Relaxed crystal structures

In4Te2S (Pnnm), relaxed in r2SCAN+rVV10:
{"group": "Pnnm", "cell": {"a": 15.469, "b": 12.45, "c": 4.288}, "sites": [["In", "4g", 0.7155, 0.3448, 0], ["In", "4g", 0.804, 0.5446, 0], ["In", "4g", 0.9637, 0.6458, 0], ["In", "4g", 0.4145, 0.3888, 0], ["Te", "4g", 0.9095, 0.8679, 0], ["S", "4g", 0.766, 0.1506, 0], ["Te", "4g", 0.4167, 0.1395, 0]]}

In4Te2S (Pnnm), relaxed in r2SCAN+rVV10:
{"group": "Pnnm", "cell": {"a": 15.564, "b": 12.75, "c": 4.259}, "sites": [["In", "4g", 0.7001, 0.3436, 0], ["In", "4g", 0.8063, 0.5211, 0], ["In", "4g", 0.9523, 0.6447, 0], ["In", "4g", 0.4361, 0.395, 0], ["S", "4g", 0.8986, 0.8375, 0], ["Te", "4g", 0.7812, 0.1426, 0], ["Te", "4g", 0.4291, 0.151, 0]]}

TlIn3S3 (Pnnm), relaxed in r2SCAN+rVV10:
{"group": "Pnnm", "cell": {"a": 15.21, "b": 12.109, "c": 3.897}, "sites": [["In", "4g", 0.709, 0.3356, 0], ["In", "4g", 0.815, 0.5239, 0], ["In", "4g", 0.9697, 0.6435, 0], ["Tl", "4g", 0.4206, 0.3981, 0], ["S", "4g", 0.9016, 0.8415, 0], ["S", "4g", 0.7633, 0.1386, 0], ["S", "4g", 0.4268, 0.1577, 0]]}

AuInS2 (I-42d), relaxed in r2SCAN+rVV10:
{"group": "I-42d", "cell": {"a": 5.773, "c": 11.435}, "sites": [["Au", "4a", 0, 0, 0], ["In", "4b", 0, 0, 0.5], ["S", "8d", 0.2523, 0.25, 0.125]]}
